Relaxed surfaces of Rb4Sn2Te7 (C2)

Miller indices refer to the conventional cell with roughly a = 16.3 Å, b = 7.6 Å, c = 10.5 Å, beta = 122.8°. A slab's termination, or an adsorbate's site, needn't be the most stable one. Unless it was free, the lattice is the bulk crystal's, which may come from another functional.

A (110) slab (8 Rb, 4 Sn and 14 Te atoms), relaxed in r2SCAN+rVV10 with the first 13 atoms held:
26
Lattice="8.9793 0 0 -3.758 9.1872 0 0 0 27.9426" pbc="T T F"
Te -0.719 8.503 11.454
Sn 4.466 1.597 11.638
Rb 6.308 5.361 11.811
Te 2.591 3.631 12.209
Te 6.74 1.858 13.094
Rb 2.289 7.396 13.335
Rb 1.177 0.841 14.608
Te -0.097 4.612 14.614
Te 5.386 6.561 15.506
Te 2.324 4.328 15.872
Sn -1.008 6.644 16.322
Te 0.508 8.875 16.323
Rb 5.893 3.014 16.632
Te 3.109 2.83 7.9
Rb 0.634 8.208 8.152
Te -0.369 4.792 8.955
Te 5.508 2.475 9.163
Sn 2.225 4.835 9.667
Te 3.736 7.07 9.74
Rb 0.135 1.293 10.143
Te -0.163 1.182 18.049
Sn 1.191 3.509 18.323
Rb 3.167 7.123 18.316
Te -0.75 5.509 18.895
Rb 2.862 0.102 19.669
Te 3.477 3.675 19.747

A (11-1) slab (8 Rb, 4 Sn and 14 Te atoms), relaxed in r2SCAN+rVV10 with the first 10 atoms held:
26
Lattice="8.9793 0 0 -0.5152 9.9127 0 0 0 26.6668" pbc="T T F"
Te 0.488 4.993 11.144
Rb 3.904 3.222 11.583
Te 5.319 6.9 11.68
Te 6.994 1.216 12.079
Rb 0.057 8.449 12.546
Te 2.631 6.012 14.12
Te 2.523 1.105 14.393
Rb 8.621 3.473 14.543
Te 5.052 4.957 14.862
Rb 5.017 8.934 15.042
Te 5.799 9.181 7.914
Te 5.762 4.078 8.338
Rb 2.98 6.542 8.65
Te 8.211 8.067 8.573
Rb 8.728 2.004 9.033
Sn 7.185 5.768 9.852
Te 2.327 9.896 10.047
Sn 4.947 9.488 10.577
Sn 3.965 2.661 16.077
Te 8.142 6.854 16.209
Sn 1.777 6.359 16.788
Te 6.31 1.918 17.234
Rb 0.729 0.221 17.528
Te 2.16 3.784 17.949
Te 3.239 8.124 18.18
Rb 5.663 5.357 18.557

A (001) slab (8 Rb, 4 Sn and 14 Te atoms), relaxed in r2SCAN+rVV10:
26
Lattice="7.6312 0 0 -3.8156 8.1283 0 0 0 32.6673" pbc="T T F"
Te 1.754 7.67 7.925
Rb -1.987 7.317 8.591
Sn 5.626 1.194 10.038
Te -1.542 3.863 9.988
Rb 2.138 4.765 10.213
Te 3.239 1.314 11.533
Te 3.563 8.109 11.914
Te -0.586 6.774 12.19
Rb 5.856 3.381 13.683
Sn 1.774 6.89 13.717
Te 2.121 4.206 13.894
Rb 1.74 0.603 15.208
Te 5.445 0.389 15.86
Te -2.186 5.379 16.807
Rb 1.74 5.165 17.459
Te 2.121 1.562 18.774
Sn -2.042 7.007 18.95
Rb 5.856 2.387 18.984
Te 3.23 7.122 20.477
Te -0.253 5.787 20.754
Te 3.239 4.454 21.134
Rb 2.138 1.003 22.454
Sn -2.005 4.574 22.629
Te 6.089 1.905 22.68
Rb 1.829 6.58 24.077
Te -2.062 6.226 24.742

A (11-2) slab (12 Rb, 6 Sn and 21 Te atoms), relaxed in r2SCAN+rVV10 with the first 16 atoms held:
39
Lattice="8.9793 0 0 2.7275 14.4069 0 0 0 30.8388" pbc="T T F"
Rb 2.884 4.799 13.345
Rb 3.299 10.15 13.673
Te 5.873 7.274 14.051
Te 8.295 6.003 14.269
Sn 7.193 3.424 14.374
Te 9.721 12.771 14.398
Rb 3.904 0.39 14.809
Te 0.488 2.178 15.171
Rb 8.26 9.519 16.136
Te 2.377 7.194 16.193
Te 5.251 11.68 16.441
Te 5.319 3.672 16.471
Sn 4.963 6.471 16.582
Rb 11.348 13.756 17.591
Rb 9.036 4.701 17.918
Te 2.631 1.824 18.297
Te 8.834 7.856 8.094
Rb 6.138 10.088 9.335
Te 9.044 12.804 9.767
Te 2.43 11.436 9.853
Sn 10.369 8.811 10.044
Rb 6.924 5.909 10.592
Te 3.642 7.618 11.002
Rb 8.746 0.324 11.971
Te 5.573 12.57 12.041
Te 5.827 2.681 12.173
Te 8.601 9.184 12.251
Sn 8.194 11.964 12.314
Te 5.046 0.519 18.453
Te 6.375 7.319 18.715
Sn 6.663 12.356 18.655
Rb 3.415 9.581 18.883
Te 9.012 11.18 19.359
Rb 5.238 3.953 20.316
Te 8.174 1.715 20.419
Te 4.87 12.629 20.815
Sn 1.792 1.072 20.884
Rb 8.463 13.786 22.007
Te 3.352 2.073 22.793
